Relaxed crystal structures

WP2 (Cmc21), relaxed in PBE:
{"group": "Cmc2_1", "cell": {"a": 3.186, "b": 11.215, "c": 5.006}, "sites": [["W", "4a", 0, 0.0933, 0], ["P", "4a", 0, 0.2982, 0.1999], ["P", "4a", 0, 0.4304, 0.8827]]}

WCoP (Pnma), relaxed in PBE:
{"group": "Pnma", "cell": {"a": 5.785, "b": 3.757, "c": 6.744}, "sites": [["W", "4c", 0.0324, 0.25, 0.6685], ["Co", "4c", 0.1405, 0.25, 0.0697], ["P", "4c", 0.7676, 0.25, 0.1212]]}

WNiP (P-62m), relaxed in PBE:
{"group": "P-62m", "cell": {"a": 5.838, "c": 3.794}, "sites": [["W", "3g", 0.5859, 0, 0.5], ["Ni", "3f", 0.2532, 0, 0], ["P", "2c", "1/3", "2/3", 0], ["P", "1b", 0, 0, 0.5]]}

W3BP2 (Cmcm), relaxed in PBE:
{"group": "Cmcm", "cell": {"a": 3.177, "b": 32.147, "c": 3.12}, "sites": [["W", "4c", 0, 0.04, 0.25], ["W", "4c", 0, 0.8703, 0.25], ["W", "4c", 0, 0.2181, 0.25], ["B", "4c", 0, 0.4846, 0.25], ["P", "4c", 0, 0.5986, 0.25], ["P", "4c", 0, 0.3116, 0.25]]}

W3B2P2 (Cmmm), no spin, relaxed in PBE:
{"group": "Cmmm", "cell": {"a": 3.081, "b": 18.363, "c": 3.074}, "sites": [["W", "2a", 0, 0, 0], ["W", "4i", 0, 0.3191, 0], ["B", "4j", 0, 0.2221, 0.5], ["P", "4j", 0, 0.4257, 0.5]]}

WRuP (Pnma), relaxed in PBE:
{"group": "Pnma", "cell": {"a": 5.964, "b": 3.917, "c": 7.022}, "sites": [["W", "4c", 0.0257, 0.25, 0.6701], ["Ru", "4c", 0.1392, 0.25, 0.0718], ["P", "4c", 0.7524, 0.25, 0.117]]}

W3BP2 (P-62m), relaxed in PBE:
{"group": "P-62m", "cell": {"a": 5.482, "c": 3.123}, "sites": [["W", "3g", 0.3101, 0, 0.5], ["B", "1a", 0, 0, 0], ["P", "2c", "1/3", "2/3", 0]]}

WB (P-6m2), no spin, relaxed in PBE:
{"group": "P-6m2", "cell": {"a": 2.972, "c": 3.016}, "sites": [["W", "1a", 0, 0, 0], ["B", "1d", "1/3", "2/3", 0.5]]}

W3BP2 (Fdd2), relaxed in PBE:
{"group": "Fdd2", "cell": {"a": 4.499, "b": 13.486, "c": 10.715}, "sites": [["W", "8a", 0, 0, 0.995], ["W", "16b", 0.9898, 0.3368, 0.003], ["B", "8a", 0, 0, 0.4194], ["P", "16b", -0.0068, 0.331, 0.4204]]}

WCoP2 (P63/mmc), relaxed in PBE:
{"group": "P6_3/mmc", "cell": {"a": 3.306, "c": 11.213}, "sites": [["Co", "2a", 0, 0, 0], ["W", "2b", 0, 0, 0.25], ["P", "4f", "1/3", "2/3", 0.1087]]}

W4B2P3 (Pmm2), relaxed in PBE:
{"group": "Pmm2", "cell": {"a": 3.163, "b": 3.203, "c": 11.313}, "sites": [["W", "1a", 0, 0, 0], ["B", "1d", 0.5, 0.5, 0.0682], ["B", "1b", 0, 0.5, 0.1466], ["W", "1c", 0.5, 0, 0.2296], ["P", "1b", 0, 0.5, 0.3326], ["W", "1a", 0, 0, 0.4965], ["P", "1d", 0.5, 0.5, 0.5807], ["W", "1c", 0.5, 0, 0.7448], ["P", "1b", 0, 0.5, 0.8314]]}

WCoP (P-62m), relaxed in PBE:
{"group": "P-62m", "cell": {"a": 5.795, "c": 3.797}, "sites": [["W", "3g", 0.5905, 0, 0.5], ["Co", "3f", 0.2595, 0, 0], ["P", "2c", "1/3", "2/3", 0], ["P", "1b", 0, 0, 0.5]]}

WFeP (P-62m), relaxed in PBE:
{"group": "P-62m", "cell": {"a": 5.818, "c": 3.763}, "sites": [["W", "3g", 0.5873, 0, 0.5], ["Fe", "3f", 0.2557, 0, 0], ["P", "2c", "1/3", "2/3", 0], ["P", "1b", 0, 0, 0.5]]}

W5BP3 (P63/mcm), relaxed in PBE:
{"group": "P6_3/mcm", "cell": {"a": 6.929, "c": 5.882}, "sites": [["W", "4d", "1/3", "2/3", 0], ["W", "6g", 0.2415, 0, 0.25], ["P", "6g", 0.591, 0, 0.25], ["B", "2b", 0, 0, 0]]}

W5Si3B (P63/mcm), no spin, relaxed in PBE:
{"group": "P6_3/mcm", "cell": {"a": 7.315, "c": 5.306}, "sites": [["W", "4d", "1/3", "2/3", 0], ["W", "6g", 0.2395, 0, 0.25], ["Si", "6g", 0.5984, 0, 0.25], ["B", "2b", 0, 0, 0]]}
